Relaxed structures: CuAl2AsSe2

In CuAl2AsSe2, a fraction x of the As atoms was replaced by P. Every composition used one cell of 12 atoms with 2 of these sites, and the atoms and the lattice relaxed.

CuAl2AsSe2 (F222), relaxed in r2SCAN (VASP):
{"group": "F222", "cell": {"a": 5.589, "b": 5.59, "c": 16.911}, "sites": [["Al", "8g", 0, 0, 0.3344], ["As", "4d", 0.25, 0.25, 0.75], ["Cu", "4a", 0, 0, 0], ["Se", "8h", 0.25, 0.25, 0.0821]]}

CuAl2AsSe2 (started in F222), relaxed in PBEsol (GPAW) (doubtful: it relaxed to a cell whose proportions differ from the given one's by over 8%):
{"group": "I-4m2", "cell": {"a": 3.953, "c": 16.838}, "sites": [["Al", "4e", 0, 0, 0.335], ["As", "2d", 0, 0.5, 0.75], ["Cu", "2a", 0, 0, 0], ["Se", "4f", 0, 0.5, 0.0802]]}

CuAl2AsSe2 (started in F222), relaxed in BEEF-vdW (VASP):
{"group": "I-4m2", "cell": {"a": 4.006, "c": 17.232}, "sites": [["Al", "4e", 0, 0, 0.3337], ["As", "2d", 0, 0.5, 0.75], ["Cu", "2a", 0, 0, 0], ["Se", "4f", 0, 0.5, 0.0832]]}

CuAl2AsSe2 (F222), relaxed in vdW-DF-C09 (SIESTA):
{"group": "F222", "cell": {"a": 5.633, "b": 5.634, "c": 16.985}, "sites": [["Al", "8g", 0, 0, 0.3345], ["As", "4d", 0.25, 0.25, 0.75], ["Cu", "4a", 0, 0, 0], ["Se", "8h", 0.25, 0.25, 0.0813]]}

Cu2Al4AsPSe4 (C222), relaxed in PBEsol (GPAW) (doubtful: it relaxed to a cell whose proportions differ from the given one's by over 8%):
{"group": "C222", "cell": {"a": 5.55, "b": 16.765, "c": 5.549}, "sites": [["Al", "8l", 0.2451, 0.417, 0.2552], ["As", "2a", 0, 0, 0], ["Cu", "4k", 0.25, 0.25, 0.7515], ["P", "2c", 0, 0.5, 0.5], ["Se", "4g", 0, 0.3317, 0], ["Se", "4h", 0, 0.1689, 0.5]]}

Cu2Al4AsPSe4 (C222), relaxed in BEEF-vdW (VASP):
{"group": "C222", "cell": {"a": 5.615, "b": 17.153, "c": 5.614}, "sites": [["Al", "8l", 0.2447, 0.0815, 0.2442], ["As", "2c", 0, 0.5, 0.5], ["Cu", "4k", 0.25, 0.25, 0.7478], ["P", "2a", 0, 0, 0], ["Se", "4g", 0, 0.3343, 0], ["Se", "4h", 0, 0.1652, 0.5]]}

Cu2Al4AsPSe4 (C222), relaxed in vdW-DF-C09 (SIESTA):
{"group": "C222", "cell": {"a": 5.589, "b": 16.925, "c": 5.589}, "sites": [["Al", "8l", 0.2453, 0.0825, 0.2449], ["As", "2c", 0, 0.5, 0.5], ["Cu", "4k", 0.25, 0.25, 0.7481], ["P", "2a", 0, 0, 0], ["Se", "4g", 0, 0.3322, 0], ["Se", "4h", 0, 0.1672, 0.5]]}

CuAl2PSe2 (F222), relaxed in r2SCAN (VASP):
{"group": "F222", "cell": {"a": 5.507, "b": 5.508, "c": 16.775}, "sites": [["Al", "8g", 0, 0, 0.3305], ["Cu", "4a", 0, 0, 0], ["P", "4d", 0.25, 0.25, 0.75], ["Se", "8h", 0.25, 0.25, 0.0843]]}

CuAl2PSe2 (started in F222), relaxed in PBEsol (GPAW) (doubtful: it relaxed to a cell whose proportions differ from the given one's by over 8%):
{"group": "I-4m2", "cell": {"a": 3.895, "c": 16.697}, "sites": [["Al", "4e", 0, 0, 0.331], ["Cu", "2a", 0, 0, 0], ["P", "2d", 0, 0.5, 0.75], ["Se", "4f", 0, 0.5, 0.0825]]}

CuAl2PSe2 (started in F222), relaxed in BEEF-vdW (VASP):
{"group": "I-4m2", "cell": {"a": 3.934, "c": 17.086}, "sites": [["Al", "4e", 0, 0, 0.3293], ["Cu", "2a", 0, 0, 0], ["P", "2d", 0, 0.5, 0.75], ["Se", "4f", 0, 0.5, 0.0859]]}

CuAl2PSe2 (F222), relaxed in vdW-DF-C09 (SIESTA):
{"group": "F222", "cell": {"a": 5.545, "b": 5.546, "c": 16.872}, "sites": [["Al", "8g", 0, 0, 0.3305], ["Cu", "4a", 0, 0, 0], ["P", "4d", 0.25, 0.25, 0.75], ["Se", "8h", 0.25, 0.25, 0.0837]]}
